Relaxed surfaces of Pd4ZnIn3 (P4/mmm)

Miller indices refer to the conventional cell with roughly a = 3.2 Å, c = 13.2 Å. A slab's termination, or an adsorbate's site, needn't be the most stable one. Unless it was free, the lattice is the bulk crystal's, which may come from another functional.

A (110) slab (12 In, 16 Pd and 4 Zn atoms), relaxed in r2SCAN:
32
Lattice="4.524 0 0 0 12.952 0 0 0 21.126" pbc="T T F"
In 2.262 3.092 6.974
In 2.262 6.476 6.964
In 2.262 9.86 6.974
Zn 2.262 0 7.287
Pd 0 1.468 7.322
Pd 0 4.785 7.253
Pd 0 8.167 7.253
Pd 0 11.485 7.322
Zn 0 0 9.431
In 0 3.141 9.402
In 0 6.476 9.39
In 0 9.811 9.402
Pd 2.262 1.468 9.52
Pd 2.262 4.785 9.47
Pd 2.262 8.167 9.47
Pd 2.262 11.484 9.52
Pd 0 1.468 11.606
Pd 0 11.484 11.606
Zn 2.262 0 11.695
In 2.262 3.141 11.724
Pd 0 4.785 11.656
In 2.262 6.476 11.736
Pd 0 8.167 11.656
In 2.262 9.811 11.724
Zn 0 0 13.839
Pd 2.262 1.468 13.804
Pd 2.262 11.485 13.804
Pd 2.262 4.785 13.873
Pd 2.262 8.167 13.873
In 0 3.092 14.152
In 0 6.476 14.161
In 0 9.86 14.152

A (110) slab with C added as an adsorbate (1 C, 24 In, 32 Pd and 8 Zn atoms), relaxed in r2SCAN with the first 32 atoms held:
65
Lattice="9.0479 0 0 0 12.952 0 0 0 21.126" pbc="T T F"
In 2.262 3.092 5.724
In 6.786 3.092 5.724
In 2.262 6.476 5.714
In 6.786 6.476 5.714
In 2.262 9.86 5.724
In 6.786 9.86 5.724
Zn 2.262 0 6.037
Zn 6.786 0 6.037
Pd 0 4.785 6.003
Pd 4.524 4.785 6.003
Pd 0 8.167 6.003
Pd 4.524 8.167 6.003
Pd 0 1.468 6.072
Pd 4.524 1.468 6.072
Pd 0 11.485 6.072
Pd 4.524 11.485 6.072
In 0 6.476 8.14
In 4.524 6.476 8.14
Zn 0 0 8.181
Zn 4.524 0 8.181
In 0 3.141 8.152
In 4.524 3.141 8.152
Pd 2.262 4.785 8.22
Pd 6.786 4.785 8.22
Pd 2.262 8.167 8.22
Pd 6.786 8.167 8.22
In 0 9.811 8.152
In 4.524 9.811 8.152
Pd 2.262 1.468 8.27
Pd 6.786 1.468 8.27
Pd 2.262 11.484 8.27
Pd 6.786 11.484 8.27
Zn 6.786 0 10.443
Pd 4.528 1.479 10.362
Pd 9.044 1.479 10.362
Pd 4.538 4.806 10.383
Pd 9.034 4.806 10.383
In 6.786 6.476 10.449
Pd 4.538 8.146 10.383
Pd 9.034 8.146 10.383
Pd 4.528 11.473 10.362
Pd 9.044 11.473 10.362
Zn 2.262 0 10.526
In 2.262 3.183 10.459
In 6.786 3.152 10.485
In 2.262 6.476 10.462
In 2.262 9.769 10.459
In 6.786 9.8 10.485
Zn 0.087 0 12.607
Zn 4.437 0 12.607
Pd 6.786 1.442 12.554
Pd 6.786 4.88 12.639
Pd 6.786 8.072 12.639
Pd 6.786 11.51 12.554
Pd 2.262 4.886 12.661
Pd 2.262 8.066 12.661
C 2.262 0 12.76
Pd 2.262 1.945 12.785
Pd 2.262 11.007 12.785
In 4.63 3.196 12.944
In 8.942 3.196 12.944
In 4.63 9.756 12.944
In 8.942 9.756 12.944
In 0.012 6.476 12.97
In 4.512 6.476 12.97

A (110) slab with C added as an adsorbate (1 C, 24 In, 32 Pd and 8 Zn atoms), relaxed in r2SCAN with the first 32 atoms held:
65
Lattice="9.0479 0 0 0 12.952 0 0 0 21.126" pbc="T T F"
In 2.262 3.092 5.724
In 6.786 3.092 5.724
In 2.262 6.476 5.714
In 6.786 6.476 5.714
In 2.262 9.86 5.724
In 6.786 9.86 5.724
Zn 2.262 0 6.037
Zn 6.786 0 6.037
Pd 0 4.785 6.003
Pd 4.524 4.785 6.003
Pd 0 8.167 6.003
Pd 4.524 8.167 6.003
Pd 0 1.468 6.072
Pd 4.524 1.468 6.072
Pd 0 11.485 6.072
Pd 4.524 11.485 6.072
In 0 6.476 8.14
In 4.524 6.476 8.14
Zn 0 0 8.181
Zn 4.524 0 8.181
In 0 3.141 8.152
In 4.524 3.141 8.152
Pd 2.262 4.785 8.22
Pd 6.786 4.785 8.22
Pd 2.262 8.167 8.22
Pd 6.786 8.167 8.22
In 0 9.811 8.152
In 4.524 9.811 8.152
Pd 2.262 1.468 8.27
Pd 6.786 1.468 8.27
Pd 2.262 11.484 8.27
Pd 6.786 11.484 8.27
Zn 2.262 0 10.443
Zn 6.786 0 10.414
Pd 4.534 1.468 10.353
Pd 9.038 1.468 10.353
In 2.262 3.127 10.436
In 2.262 9.826 10.435
Pd 4.534 11.485 10.353
Pd 9.038 11.485 10.353
In 6.786 3.148 10.454
Pd 4.531 4.826 10.457
Pd 9.041 4.826 10.457
In 2.262 6.476 10.529
In 6.786 6.476 10.462
Pd 4.531 8.126 10.458
Pd 9.041 8.126 10.458
In 6.786 9.805 10.454
Pd 6.786 1.442 12.531
Pd 6.786 11.512 12.531
Zn 0.045 0 12.586
Zn 4.479 0 12.586
Pd 2.262 1.474 12.553
Pd 6.786 4.773 12.63
Pd 6.786 8.179 12.63
Pd 2.262 11.48 12.554
Pd 2.262 4.472 12.758
Pd 2.262 8.482 12.757
In 4.575 3.011 12.954
In 8.997 3.011 12.954
C 2.262 6.477 13.023
In 4.585 6.476 12.997
In 8.987 6.476 12.997
In 4.575 9.942 12.954
In 8.997 9.942 12.954

A (110) slab (24 In, 32 Pd and 8 Zn atoms), relaxed in r2SCAN with the first 32 atoms held:
64
Lattice="9.0479 0 0 0 12.952 0 0 0 21.126" pbc="T T F"
In 2.262 3.092 5.724
In 6.786 3.092 5.724
In 2.262 6.476 5.714
In 6.786 6.476 5.714
In 2.262 9.86 5.724
In 6.786 9.86 5.724
Zn 2.262 0 6.037
Zn 6.786 0 6.037
Pd 0 4.785 6.003
Pd 4.524 4.785 6.003
Pd 0 8.167 6.003
Pd 4.524 8.167 6.003
Pd 0 1.468 6.072
Pd 4.524 1.468 6.072
Pd 0 11.485 6.072
Pd 4.524 11.485 6.072
In 0 6.476 8.14
In 4.524 6.476 8.14
Zn 0 0 8.181
Zn 4.524 0 8.181
In 0 3.141 8.152
In 4.524 3.141 8.152
Pd 2.262 4.785 8.22
Pd 6.786 4.785 8.22
Pd 2.262 8.167 8.22
Pd 6.786 8.167 8.22
In 0 9.811 8.152
In 4.524 9.811 8.152
Pd 2.262 1.468 8.27
Pd 6.786 1.468 8.27
Pd 2.262 11.484 8.27
Pd 6.786 11.484 8.27
Zn 2.262 0 10.439
Zn 6.786 0 10.44
Pd 0 1.473 10.358
Pd 4.524 1.473 10.358
Pd 0 4.793 10.402
Pd 4.524 4.793 10.402
Pd 0 8.159 10.402
Pd 4.524 8.159 10.402
Pd 0 11.479 10.358
Pd 4.524 11.479 10.358
In 2.262 3.158 10.471
In 6.786 3.158 10.47
In 2.262 6.476 10.482
In 6.786 6.476 10.483
In 2.262 9.794 10.471
In 6.786 9.794 10.47
Pd 2.262 1.479 12.546
Pd 6.786 1.48 12.546
Pd 2.262 11.473 12.546
Pd 6.786 11.472 12.546
Zn 0 0 12.565
Zn 4.524 0 12.565
Pd 2.262 4.81 12.64
Pd 6.786 4.809 12.64
Pd 2.262 8.142 12.64
Pd 6.786 8.143 12.64
In 0 3.11 12.903
In 4.524 3.11 12.903
In 0 6.476 12.936
In 4.524 6.476 12.936
In 0 9.842 12.903
In 4.524 9.842 12.903

A (110) slab with CH3 added as an adsorbate (1 C, 3 H, 24 In, 32 Pd and 8 Zn atoms), relaxed in r2SCAN with the first 32 atoms held:
68
Lattice="9.0479 0 0 0 12.952 0 0 0 21.126" pbc="T T F"
In 2.262 3.092 5.724
In 6.786 3.092 5.724
In 2.262 6.476 5.714
In 6.786 6.476 5.714
In 2.262 9.86 5.724
In 6.786 9.86 5.724
Zn 2.262 0 6.037
Zn 6.786 0 6.037
Pd 0 4.785 6.003
Pd 4.524 4.785 6.003
Pd 0 8.167 6.003
Pd 4.524 8.167 6.003
Pd 0 1.468 6.072
Pd 4.524 1.468 6.072
Pd 0 11.485 6.072
Pd 4.524 11.485 6.072
In 0 6.476 8.14
In 4.524 6.476 8.14
Zn 0 0 8.181
Zn 4.524 0 8.181
In 0 3.141 8.152
In 4.524 3.141 8.152
Pd 2.262 4.785 8.22
Pd 6.786 4.785 8.22
Pd 2.262 8.167 8.22
Pd 6.786 8.167 8.22
In 0 9.811 8.152
In 4.524 9.811 8.152
Pd 2.262 1.468 8.27
Pd 6.786 1.468 8.27
Pd 2.262 11.484 8.27
Pd 6.786 11.484 8.27
Pd 4.522 1.436 10.335
Pd 9.046 11.477 10.342
Pd 9.045 1.507 10.431
Pd 4.522 4.855 10.363
In 2.229 6.493 10.445
In 6.815 6.494 10.446
Pd 4.521 8.158 10.419
Pd 9.045 8.185 10.391
Pd 4.522 11.456 10.356
Zn 2.253 12.929 10.418
Zn 6.791 12.929 10.418
In 2.293 3.154 10.49
In 6.75 3.154 10.49
In 2.262 9.793 10.464
In 6.782 9.793 10.464
Pd 9.045 4.686 10.572
Pd 2.3 1.404 12.504
Pd 6.741 1.404 12.504
Pd 2.254 11.446 12.55
Pd 6.783 11.446 12.55
Zn 9.043 12.913 12.549
Pd 2.311 4.897 12.59
Pd 6.73 4.895 12.59
Pd 2.256 8.15 12.633
Pd 6.781 8.152 12.632
Zn 4.52 12.916 12.575
In 4.52 3.112 12.878
In 4.52 6.519 12.949
In 9.043 6.498 12.906
In 4.519 9.839 12.913
In 9.043 9.832 12.912
In 9.044 3.065 12.973
C 0.014 3.077 15.172
H 0.267 2.078 15.521
H 8.073 3.363 15.524
H 0.761 3.793 15.506

A (110) slab with CH3 added as an adsorbate (1 C, 3 H, 24 In, 32 Pd and 8 Zn atoms), relaxed in r2SCAN with the first 32 atoms held:
68
Lattice="9.0479 0 0 0 12.952 0 0 0 21.126" pbc="T T F"
In 2.262 3.092 5.724
In 6.786 3.092 5.724
In 2.262 6.476 5.714
In 6.786 6.476 5.714
In 2.262 9.86 5.724
In 6.786 9.86 5.724
Zn 2.262 0 6.037
Zn 6.786 0 6.037
Pd 0 4.785 6.003
Pd 4.524 4.785 6.003
Pd 0 8.167 6.003
Pd 4.524 8.167 6.003
Pd 0 1.468 6.072
Pd 4.524 1.468 6.072
Pd 0 11.485 6.072
Pd 4.524 11.485 6.072
In 0 6.476 8.14
In 4.524 6.476 8.14
Zn 0 0 8.181
Zn 4.524 0 8.181
In 0 3.141 8.152
In 4.524 3.141 8.152
Pd 2.262 4.785 8.22
Pd 6.786 4.785 8.22
Pd 2.262 8.167 8.22
Pd 6.786 8.167 8.22
In 0 9.811 8.152
In 4.524 9.811 8.152
Pd 2.262 1.468 8.27
Pd 6.786 1.468 8.27
Pd 2.262 11.484 8.27
Pd 6.786 11.484 8.27
Pd 0.009 1.473 10.349
Pd 4.515 1.473 10.349
Zn 6.786 -0.001 10.438
Pd 0.022 4.808 10.393
Pd 4.502 4.808 10.393
Pd 0 8.149 10.392
Pd 4.524 8.149 10.392
Pd 4.525 11.479 10.361
Pd 9.047 11.479 10.361
Zn 2.262 12.94 10.448
In 2.262 3.123 10.537
In 6.786 3.178 10.457
In 2.262 6.487 10.482
In 6.786 6.472 10.466
In 2.262 9.801 10.474
In 6.786 9.782 10.467
Zn 4.588 0.007 12.527
Zn 8.984 0.007 12.527
Pd 6.786 1.508 12.526
Pd 6.786 11.459 12.547
Pd 6.786 4.851 12.634
Pd 6.786 8.104 12.636
Pd 2.262 8.175 12.65
Pd 2.262 11.425 12.579
Pd 2.262 1.303 12.681
Pd 2.262 4.869 12.652
In 0.005 3.135 12.845
In 4.519 3.135 12.845
In 0.01 6.49 12.948
In 4.514 6.49 12.948
In 4.547 9.812 12.887
In 9.025 9.812 12.887
C 2.262 0.349 14.623
H 2.262 12.216 14.773
H 1.369 0.748 15.102
H 3.155 0.748 15.102

A (110) slab (12 In, 16 Pd and 4 Zn atoms), relaxed in RPBE:
32
Lattice="4.6408 0 0 0 13.1264 0 0 0 21.3012" pbc="T T F"
In 0 3.138 6.945
In 0 6.563 6.935
In 0 9.988 6.945
Pd 2.32 4.854 7.241
Pd 2.32 8.273 7.241
Zn 0 0 7.305
Pd 2.32 1.492 7.311
Pd 2.32 11.635 7.311
In 2.32 6.563 9.44
Zn 2.32 0 9.48
In 2.32 3.187 9.45
Pd 0 4.849 9.538
Pd 0 8.277 9.538
In 2.32 9.939 9.45
Pd 0 1.494 9.594
Pd 0 11.633 9.594
Pd 2.32 1.494 11.707
Pd 2.32 11.633 11.707
Zn 0 0 11.822
Pd 2.32 4.849 11.764
Pd 2.32 8.277 11.764
In 0 3.187 11.851
In 0 6.563 11.862
In 0 9.939 11.851
Zn 2.32 0 13.996
Pd 0 1.492 13.99
Pd 0 11.635 13.99
Pd 0 4.854 14.06
Pd 0 8.273 14.06
In 2.32 3.138 14.356
In 2.32 6.563 14.367
In 2.32 9.988 14.356

A (110) slab with N added as an adsorbate (24 In, 1 N, 32 Pd and 8 Zn atoms), relaxed in RPBE with the first 32 atoms held:
65
Lattice="9.2816 0 0 0 13.1264 0 0 0 21.3012" pbc="T T F"
In 0 3.138 5.695
In 4.641 3.138 5.695
In 0 6.563 5.685
In 4.641 6.563 5.685
In 0 9.988 5.695
In 4.641 9.988 5.695
Pd 2.32 4.854 5.991
Pd 6.961 4.854 5.991
Pd 2.32 8.273 5.991
Pd 6.961 8.273 5.991
Zn 0 0 6.055
Zn 4.641 0 6.055
Pd 2.32 1.492 6.061
Pd 6.961 1.492 6.061
Pd 2.32 11.635 6.061
Pd 6.961 11.635 6.061
Zn 2.32 0 8.23
Zn 6.961 0 8.23
In 2.32 3.187 8.2
In 6.961 3.187 8.2
In 2.32 6.563 8.19
In 6.961 6.563 8.19
In 2.32 9.939 8.2
In 6.961 9.939 8.2
Pd 0 1.494 8.344
Pd 4.641 1.494 8.344
Pd 0 4.849 8.288
Pd 4.641 4.849 8.288
Pd 0 8.277 8.288
Pd 4.641 8.277 8.288
Pd 0 11.633 8.344
Pd 4.641 11.633 8.344
Pd 2.358 1.507 10.454
Pd 6.923 1.507 10.454
Pd 2.33 4.873 10.487
Pd 6.952 4.873 10.487
Pd 2.33 8.254 10.487
Pd 6.952 8.254 10.487
Pd 2.358 11.62 10.454
Pd 6.923 11.62 10.454
Zn 0 0 10.619
Zn 4.641 0 10.553
In 0 3.214 10.616
In 4.641 3.222 10.614
In 0 6.563 10.589
In 4.641 6.563 10.589
In 0 9.913 10.616
In 4.641 9.904 10.614
N 0 0 12.674
Zn 2.151 0 12.72
Zn 7.13 0 12.72
Pd 4.641 1.463 12.724
Pd 4.641 11.663 12.724
Pd 4.641 4.952 12.847
Pd 4.641 8.174 12.847
Pd 0 4.983 12.864
Pd 0 8.143 12.864
Pd 0 2.059 13.041
Pd 0 11.068 13.041
In 2.436 3.252 13.167
In 6.845 3.252 13.167
In 2.314 6.563 13.186
In 6.967 6.563 13.186
In 2.436 9.875 13.167
In 6.845 9.875 13.167

A (110) slab with N added as an adsorbate (24 In, 1 N, 32 Pd and 8 Zn atoms), relaxed in RPBE with the first 32 atoms held:
65
Lattice="9.2816 0 0 0 13.1264 0 0 0 21.3012" pbc="T T F"
In 0 3.138 5.695
In 4.641 3.138 5.695
In 0 6.563 5.685
In 4.641 6.563 5.685
In 0 9.988 5.695
In 4.641 9.988 5.695
Pd 2.32 4.854 5.991
Pd 6.961 4.854 5.991
Pd 2.32 8.273 5.991
Pd 6.961 8.273 5.991
Zn 0 0 6.055
Zn 4.641 0 6.055
Pd 2.32 1.492 6.061
Pd 6.961 1.492 6.061
Pd 2.32 11.635 6.061
Pd 6.961 11.635 6.061
Zn 2.32 0 8.23
Zn 6.961 0 8.23
In 2.32 3.187 8.2
In 6.961 3.187 8.2
In 2.32 6.563 8.19
In 6.961 6.563 8.19
In 2.32 9.939 8.2
In 6.961 9.939 8.2
Pd 0 1.494 8.344
Pd 4.641 1.494 8.344
Pd 0 4.849 8.288
Pd 4.641 4.849 8.288
Pd 0 8.277 8.288
Pd 4.641 8.277 8.288
Pd 0 11.633 8.344
Pd 4.641 11.633 8.344
Pd 2.383 1.526 10.419
Pd 2.383 11.6 10.419
Pd 6.961 1.501 10.47
Pd 2.315 4.89 10.493
Pd 6.947 4.878 10.474
Pd 2.315 8.236 10.493
Pd 6.947 8.248 10.474
Pd 6.961 11.625 10.47
Zn 4.646 0 10.575
In 4.644 3.233 10.607
In 9.278 3.222 10.605
In 4.633 6.563 10.595
In 9.264 6.563 10.604
In 4.644 9.893 10.607
In 9.278 9.905 10.605
Zn 0.03 0 10.66
N 0.479 0 12.639
Zn 6.873 0 12.699
Pd 4.633 1.53 12.738
Pd 4.633 11.596 12.738
Zn 2.442 0 12.758
Pd 9.22 4.949 12.869
Pd 4.569 4.957 12.857
Pd 4.569 8.17 12.857
Pd 9.22 8.177 12.869
Pd 9.144 1.948 12.962
Pd 9.144 11.178 12.962
In 2.332 3.235 13.142
In 2.332 9.892 13.142
In 6.812 3.299 13.189
In 2.244 6.563 13.181
In 6.911 6.563 13.172
In 6.812 9.828 13.189

A (110) slab with N added as an adsorbate (24 In, 1 N, 32 Pd and 8 Zn atoms), relaxed in RPBE with the first 32 atoms held:
65
Lattice="9.2816 0 0 0 13.1264 0 0 0 21.3012" pbc="T T F"
In 0 3.138 5.695
In 4.641 3.138 5.695
In 0 6.563 5.685
In 4.641 6.563 5.685
In 0 9.988 5.695
In 4.641 9.988 5.695
Pd 2.32 4.854 5.991
Pd 6.961 4.854 5.991
Pd 2.32 8.273 5.991
Pd 6.961 8.273 5.991
Zn 0 0 6.055
Zn 4.641 0 6.055
Pd 2.32 1.492 6.061
Pd 6.961 1.492 6.061
Pd 2.32 11.635 6.061
Pd 6.961 11.635 6.061
Zn 2.32 0 8.23
Zn 6.961 0 8.23
In 2.32 3.187 8.2
In 6.961 3.187 8.2
In 2.32 6.563 8.19
In 6.961 6.563 8.19
In 2.32 9.939 8.2
In 6.961 9.939 8.2
Pd 0 1.494 8.344
Pd 4.641 1.494 8.344
Pd 0 4.849 8.288
Pd 4.641 4.849 8.288
Pd 0 8.277 8.288
Pd 4.641 8.277 8.288
Pd 0 11.633 8.344
Pd 4.641 11.633 8.344
Pd 6.94 11.614 10.437
Pd 2.269 1.506 10.463
Pd 6.923 1.475 10.486
Pd 2.262 4.853 10.543
Pd 6.939 4.906 10.48
Pd 2.312 8.255 10.503
Pd 6.939 8.276 10.507
Pd 2.294 11.641 10.513
Zn 9.258 13.1 10.549
In 4.613 3.226 10.594
In 9.24 3.211 10.635
In 4.616 6.579 10.591
In 9.258 6.614 10.587
In 4.622 9.906 10.583
In 9.266 9.909 10.585
Zn 4.588 13.108 10.571
Pd 9.013 1.412 12.706
Pd 4.75 1.508 12.69
Pd 4.603 11.546 12.736
Pd 9.181 11.541 12.718
Zn 6.853 13.029 12.715
Pd 4.611 4.984 12.842
Pd 9.228 5.028 12.789
Pd 4.585 8.244 12.835
Pd 9.226 8.292 12.855
Zn 2.449 13.071 12.861
In 2.398 3.293 13.124
In 6.907 3.274 13.053
In 2.266 9.968 13.091
In 2.267 6.633 13.186
In 6.922 6.626 13.174
In 6.902 9.946 13.162
N 1.509 1.417 13.666

A (110) slab (24 In, 32 Pd and 8 Zn atoms), relaxed in RPBE with the first 32 atoms held:
64
Lattice="9.2816 0 0 0 13.1264 0 0 0 21.3012" pbc="T T F"
In 0 3.138 5.695
In 4.641 3.138 5.695
In 0 6.563 5.685
In 4.641 6.563 5.685
In 0 9.988 5.695
In 4.641 9.988 5.695
Pd 2.32 4.854 5.991
Pd 6.961 4.854 5.991
Pd 2.32 8.273 5.991
Pd 6.961 8.273 5.991
Zn 0 0 6.055
Zn 4.641 0 6.055
Pd 2.32 1.492 6.061
Pd 6.961 1.492 6.061
Pd 2.32 11.635 6.061
Pd 6.961 11.635 6.061
Zn 2.32 0 8.23
Zn 6.961 0 8.23
In 2.32 3.187 8.2
In 6.961 3.187 8.2
In 2.32 6.563 8.19
In 6.961 6.563 8.19
In 2.32 9.939 8.2
In 6.961 9.939 8.2
Pd 0 1.494 8.344
Pd 4.641 1.494 8.344
Pd 0 4.849 8.288
Pd 4.641 4.849 8.288
Pd 0 8.277 8.288
Pd 4.641 8.277 8.288
Pd 0 11.633 8.344
Pd 4.641 11.633 8.344
Pd 2.325 1.498 10.456
Pd 6.957 1.498 10.456
Pd 2.319 4.848 10.505
Pd 6.962 4.848 10.505
Pd 2.319 8.278 10.505
Pd 6.962 8.278 10.505
Pd 2.325 11.628 10.456
Pd 6.957 11.628 10.456
Zn 0 0 10.561
Zn 4.641 0 10.567
In 0 3.202 10.598
In 4.641 3.206 10.603
In 0 6.563 10.616
In 4.641 6.563 10.617
In 0 9.925 10.598
In 4.641 9.921 10.603
Zn 2.321 0 12.728
Zn 6.96 0 12.728
Pd 0 1.497 12.722
Pd 4.641 1.503 12.735
Pd 0 11.63 12.722
Pd 4.641 11.623 12.735
Pd 0 4.867 12.83
Pd 4.641 4.876 12.836
Pd 0 8.259 12.83
Pd 4.641 8.251 12.836
In 2.32 3.151 13.117
In 6.962 3.151 13.117
In 2.32 6.563 13.136
In 6.962 6.563 13.136
In 2.32 9.975 13.117
In 6.962 9.975 13.117

A (104) slab (12 In, 16 Pd and 4 Zn atoms), relaxed in RPBE:
32
Lattice="3.2815 0 0 0 18.5634 0 0 0 21.545" pbc="T T F"
In 1.641 3.289 7.013
In 1.641 8.094 6.999
Pd 0 5.687 7.168
In 1.641 12.819 7.161
Pd 0 10.443 7.346
Pd 0 0.912 7.407
Zn 1.641 17.238 7.466
Pd 0 15.088 7.609
In 1.641 5.76 9.403
In 1.641 1.124 9.598
Pd 0 8.151 9.648
In 1.641 10.501 9.584
Pd 0 17.267 9.627
Zn 1.641 15.008 9.658
Pd 0 3.453 9.826
Pd 0 12.815 9.783
Pd 0 5.829 11.719
Pd 0 15.03 11.762
Pd 0 1.131 11.897
In 1.641 8.158 11.948
Pd 0 10.578 11.918
Zn 1.641 12.837 11.887
In 1.641 17.344 11.961
In 1.641 3.522 12.142
Pd 0 12.757 13.936
Pd 0 8.369 14.138
Zn 1.641 10.607 14.079
Pd 0 17.402 14.199
Pd 0 3.595 14.377
In 1.641 15.026 14.384
In 1.641 1.187 14.546
In 1.641 5.993 14.532

A (104) slab with N added as an adsorbate (24 In, 1 N, 32 Pd and 8 Zn atoms), relaxed in RPBE with the first 32 atoms held:
65
Lattice="6.5631 0 0 0 18.5634 0 0 0 21.545" pbc="T T F"
In 1.641 8.094 5.749
In 4.922 8.094 5.749
In 1.641 3.289 5.763
In 4.922 3.289 5.763
Pd 0 5.687 5.918
Pd 3.282 5.687 5.918
In 1.641 12.819 5.911
In 4.922 12.819 5.911
Pd 0 10.443 6.096
Pd 3.282 10.443 6.096
Pd 0 0.912 6.157
Pd 3.282 0.912 6.157
Zn 1.641 17.238 6.216
Zn 4.922 17.238 6.216
Pd 0 15.088 6.359
Pd 3.282 15.088 6.359
In 1.641 5.76 8.153
In 4.922 5.76 8.153
In 1.641 1.124 8.348
In 4.922 1.124 8.348
In 1.641 10.501 8.334
In 4.922 10.501 8.334
Pd 0 8.151 8.398
Pd 3.282 8.151 8.398
Zn 1.641 15.008 8.408
Zn 4.922 15.008 8.408
Pd 0 17.267 8.377
Pd 3.282 17.267 8.377
Pd 0 12.815 8.533
Pd 3.282 12.815 8.533
Pd 0 3.453 8.576
Pd 3.282 3.453 8.576
Pd 0 5.836 10.489
Pd 3.282 5.832 10.482
Pd 0 15.014 10.537
Pd 3.282 15.023 10.515
Pd 0 1.126 10.647
Pd 3.282 1.127 10.644
Zn 1.639 12.821 10.624
Zn 4.924 12.821 10.624
In 1.642 8.161 10.697
In 4.921 8.161 10.697
Pd 0 10.553 10.729
Pd 3.282 10.581 10.695
In 1.644 17.35 10.714
In 4.919 17.35 10.714
In 1.643 3.508 10.901
In 4.92 3.508 10.901
Pd 0 12.777 12.66
Pd 3.282 12.844 12.659
Pd 0 8.222 12.9
Pd 3.282 8.17 12.887
Pd 0 17.428 12.957
Pd 3.282 17.386 12.968
Zn 1.937 10.544 13.067
Zn 4.626 10.544 13.067
N 0 10.564 13.054
In 1.616 15.055 13.139
In 4.947 15.055 13.139
Pd 0 3.496 13.151
Pd 3.282 3.55 13.152
In 1.658 1.164 13.336
In 4.905 1.164 13.336
In 1.617 5.885 13.327
In 4.946 5.885 13.327

A (104) slab (24 In, 32 Pd and 8 Zn atoms), relaxed in RPBE with the first 32 atoms held:
64
Lattice="6.5631 0 0 0 18.5634 0 0 0 21.545" pbc="T T F"
In 1.641 8.094 5.749
In 4.922 8.094 5.749
In 1.641 3.289 5.763
In 4.922 3.289 5.763
Pd 0 5.687 5.918
Pd 3.282 5.687 5.918
In 1.641 12.819 5.911
In 4.922 12.819 5.911
Pd 0 10.443 6.096
Pd 3.282 10.443 6.096
Pd 0 0.912 6.157
Pd 3.282 0.912 6.157
Zn 1.641 17.238 6.216
Zn 4.922 17.238 6.216
Pd 0 15.088 6.359
Pd 3.282 15.088 6.359
In 1.641 5.76 8.153
In 4.922 5.76 8.153
In 1.641 1.124 8.348
In 4.922 1.124 8.348
In 1.641 10.501 8.334
In 4.922 10.501 8.334
Pd 0 8.151 8.398
Pd 3.282 8.151 8.398
Zn 1.641 15.008 8.408
Zn 4.922 15.008 8.408
Pd 0 17.267 8.377
Pd 3.282 17.267 8.377
Pd 0 12.815 8.533
Pd 3.282 12.815 8.533
Pd 0 3.453 8.576
Pd 3.282 3.453 8.576
Pd 0 5.835 10.471
Pd 3.282 5.834 10.474
Pd 0 15.044 10.513
Pd 3.282 15.044 10.514
Pd 0 1.151 10.649
Zn 1.641 12.855 10.641
Zn 4.922 12.855 10.641
Pd 3.282 1.152 10.65
In 1.64 8.157 10.703
In 4.923 8.157 10.703
Pd 0 10.59 10.673
Pd 3.282 10.585 10.674
In 1.641 17.366 10.725
In 4.922 17.366 10.725
In 1.64 3.535 10.907
In 4.923 3.535 10.907
Pd 0 12.782 12.691
Pd 3.282 12.782 12.689
Zn 1.638 10.627 12.839
Zn 4.925 10.627 12.839
Pd 0 8.396 12.897
Pd 3.282 8.397 12.894
Pd 0 17.43 12.965
Pd 3.282 17.431 12.965
Pd 0 3.626 13.149
Pd 3.282 3.625 13.148
In 1.641 15.055 13.167
In 4.922 15.055 13.167
In 1.64 1.219 13.325
In 4.923 1.219 13.325
In 1.641 6.019 13.339
In 4.922 6.019 13.339

A (110) slab with C added as an adsorbate (1 C, 24 In, 32 Pd and 8 Zn atoms), relaxed in RPBE with the first 32 atoms held:
65
Lattice="9.2816 0 0 0 13.1264 0 0 0 21.3012" pbc="T T F"
In 0 3.138 5.695
In 4.641 3.138 5.695
In 0 6.563 5.685
In 4.641 6.563 5.685
In 0 9.988 5.695
In 4.641 9.988 5.695
Pd 2.32 4.854 5.991
Pd 6.961 4.854 5.991
Pd 2.32 8.273 5.991
Pd 6.961 8.273 5.991
Zn 0 0 6.055
Zn 4.641 0 6.055
Pd 2.32 1.492 6.062
Pd 6.961 1.492 6.062
Pd 2.32 11.635 6.062
Pd 6.961 11.635 6.062
Zn 2.32 0 8.23
Zn 6.961 0 8.23
In 2.32 3.187 8.2
In 6.961 3.187 8.2
In 2.32 6.563 8.189
In 6.961 6.563 8.189
In 2.32 9.939 8.2
In 6.961 9.939 8.2
Pd 0 1.494 8.344
Pd 4.641 1.494 8.344
Pd 0 4.849 8.288
Pd 4.641 4.849 8.288
Pd 0 8.277 8.288
Pd 4.641 8.277 8.288
Pd 0 11.633 8.344
Pd 4.641 11.633 8.344
Pd 2.325 1.503 10.458
Pd 6.957 1.503 10.458
Pd 2.337 4.873 10.485
Pd 6.945 4.873 10.485
Pd 2.337 8.253 10.485
Pd 6.945 8.253 10.485
Pd 2.325 11.623 10.458
Pd 6.957 11.623 10.458
Zn 4.641 0 10.568
In 0 3.228 10.587
In 4.641 3.197 10.612
In 0 6.563 10.594
In 4.641 6.563 10.584
In 0 9.898 10.587
In 4.641 9.929 10.612
Zn 0 0 10.66
Pd 4.641 1.469 12.737
Pd 4.641 11.657 12.737
Zn 2.242 0 12.765
Zn 7.04 0 12.765
Pd 4.641 4.939 12.832
Pd 4.641 8.187 12.832
Pd 0 4.948 12.851
Pd 0 8.179 12.851
C 0 0 12.959
Pd 0 1.954 12.968
Pd 0 11.173 12.968
In 2.423 3.233 13.146
In 6.858 3.233 13.146
In 2.423 9.893 13.146
In 6.858 9.893 13.146
In 2.309 6.563 13.172
In 6.972 6.563 13.172
